Relaxed surfaces of MgCdZn2Te4 (I-42m)

Miller indices refer to the conventional cell with roughly a = 6.3 Å, c = 12.7 Å. A slab's termination, or an adsorbate's site, needn't be the most stable one. Unless it was free, the lattice is the bulk crystal's, which may come from another functional.

A (110) slab (3 Cd, 3 Mg, 12 Te and 6 Zn atoms), relaxed in r2SCAN with the first 8 atoms held:
24
Lattice="7.7681 0 0 -2.6811 7.2907 0 0 0 25.5187" pbc="T T F"
Mg 0 0 11.635
Te -0.142 2.777 11.635
Cd 2.543 3.645 11.635
Te 2.431 6.466 11.635
Te -1.282 6.315 13.831
Zn 3.884 0 13.857
Te 3.943 2.669 13.884
Zn -1.341 3.645 13.857
Te -0.244 2.911 7.045
Te 2.271 6.515 7.045
Cd 7.406 0.253 7.736
Mg 2.184 3.896 7.732
Zn -1.294 3.615 9.347
Zn 1.247 7.258 9.347
Te 3.963 2.655 9.392
Te -1.263 6.301 9.453
Te -0.059 2.783 16.021
Te 2.454 6.385 16.021
Mg 2.607 3.601 16.189
Cd -2.61 7.241 16.193
Zn 3.541 0.238 17.73
Zn 6.086 3.886 17.73
Te 3.887 2.708 18.494
Te -1.323 6.343 18.536

A (102) slab (5 Cd, 5 Mg, 20 Te and 10 Zn atoms), relaxed in r2SCAN:
40
Lattice="6.2862 0 0 0 17.8998 0 0 0 23.5146" pbc="T T F"
Te 4.772 2.187 7.044
Te 4.818 11.167 7.007
Te 4.574 6.899 7.178
Te 4.591 15.821 7.208
Cd 5.933 4.576 7.809
Mg 5.946 13.524 7.791
Zn 5.928 0.032 7.881
Zn 5.933 8.994 7.857
Mg 3.289 2.317 9.39
Cd 3.321 11.277 9.39
Te 1.712 0.012 9.452
Zn 3.279 6.8 9.469
Te 1.682 8.955 9.474
Zn 3.281 15.735 9.489
Te 1.732 4.627 9.63
Te 1.685 13.594 9.612
Zn 0.112 4.599 11.749
Te 4.821 6.768 11.681
Te 4.775 15.681 11.727
Cd 0.093 0.119 11.757
Te 4.775 2.458 11.787
Mg 0.115 9.069 11.757
Te 4.821 11.371 11.834
Zn 0.112 13.54 11.765
Te 1.685 4.545 13.903
Te 1.732 13.511 13.885
Zn 3.281 2.403 14.025
Te 1.682 9.184 14.041
Zn 3.279 11.339 14.045
Te 1.712 0.227 14.063
Cd 3.321 6.862 14.124
Mg 3.289 15.822 14.125
Zn 5.928 0.207 15.633
Mg 5.946 4.614 15.723
Zn 5.933 9.145 15.657
Cd 5.933 13.563 15.705
Te 4.591 2.318 16.307
Te 4.574 11.24 16.337
Te 4.818 6.972 16.508
Te 4.772 15.951 16.471

A (001) slab (2 Cd, 2 Mg, 8 Te and 4 Zn atoms), relaxed in r2SCAN:
16
Lattice="6.2862 0 0 0 6.2862 0 0 0 27.1213" pbc="T T F"
Te 4.572 1.397 8.613
Zn 0 3.143 8.587
Te 1.714 4.889 8.613
Mg 0 0 10.355
Cd 3.143 3.143 10.379
Te 1.534 1.561 12.082
Te 4.752 4.726 12.082
Zn 3.143 0 13.537
Zn 0 3.143 13.584
Te 4.677 1.582 15.039
Te 1.609 4.704 15.039
Cd 0 0 16.742
Mg 3.143 3.143 16.766
Zn 3.143 0 18.535
Te 1.429 1.746 18.508
Te 4.857 4.54 18.508

A (103) slab (6 Cd, 6 Mg, 24 Te and 12 Zn atoms), relaxed in r2SCAN with the first 18 atoms held:
48
Lattice="11.8057 0 0 3.3472 12.1186 0 0 0 24.9375" pbc="T T F"
Mg 6.785 1.387 10.709
Mg 8.459 7.446 10.709
Te 9.359 2.287 11.253
Te 11.033 8.346 11.253
Zn 11.014 0.219 11.589
Zn 12.688 6.278 11.589
Te 1.671 1.188 11.945
Te 3.344 7.247 11.945
Cd 5.111 5.11 12.469
Cd 6.785 11.169 12.469
Te 7.725 6.037 12.992
Te 9.399 12.097 12.992
Zn 9.341 3.942 13.349
Zn 11.014 10.001 13.349
Te 11.822 4.867 13.684
Te 13.496 10.927 13.684
Mg 1.764 2.774 14.228
Mg 3.438 8.833 14.228
Te 4.403 7.521 7.536
Te 2.577 0.85 7.599
Mg 5.062 10.343 8.134
Te 6.951 0.136 8.208
Te 8.394 6.022 8.318
Zn 5.867 5.646 8.689
Zn 7.867 11.693 8.65
Te 12.858 4.837 9.333
Cd 10.179 4.252 9.443
Cd 11.647 10.227 9.375
Te 14.369 10.868 9.368
Zn 2.371 2.558 9.718
Zn 3.43 8.418 9.695
Te 4.983 3.549 10.084
Te 6.953 9.695 10.127
Te 4.317 3.78 14.776
Te 6.041 9.881 14.862
Zn 6.113 1.849 15.249
Zn 8.001 7.175 15.344
Cd 10.346 0.944 15.453
Te 10.292 8.573 15.509
Mg 8.655 10.706 15.548
Te 8.459 2.903 15.625
Cd 12.47 6.742 15.556
Zn 2.749 0.023 16.305
Zn 4.822 5.858 16.34
Te 0.891 1.695 16.661
Te 2.925 7.628 16.686
Te 5.087 0.551 17.322
Te 6.969 6.447 17.493
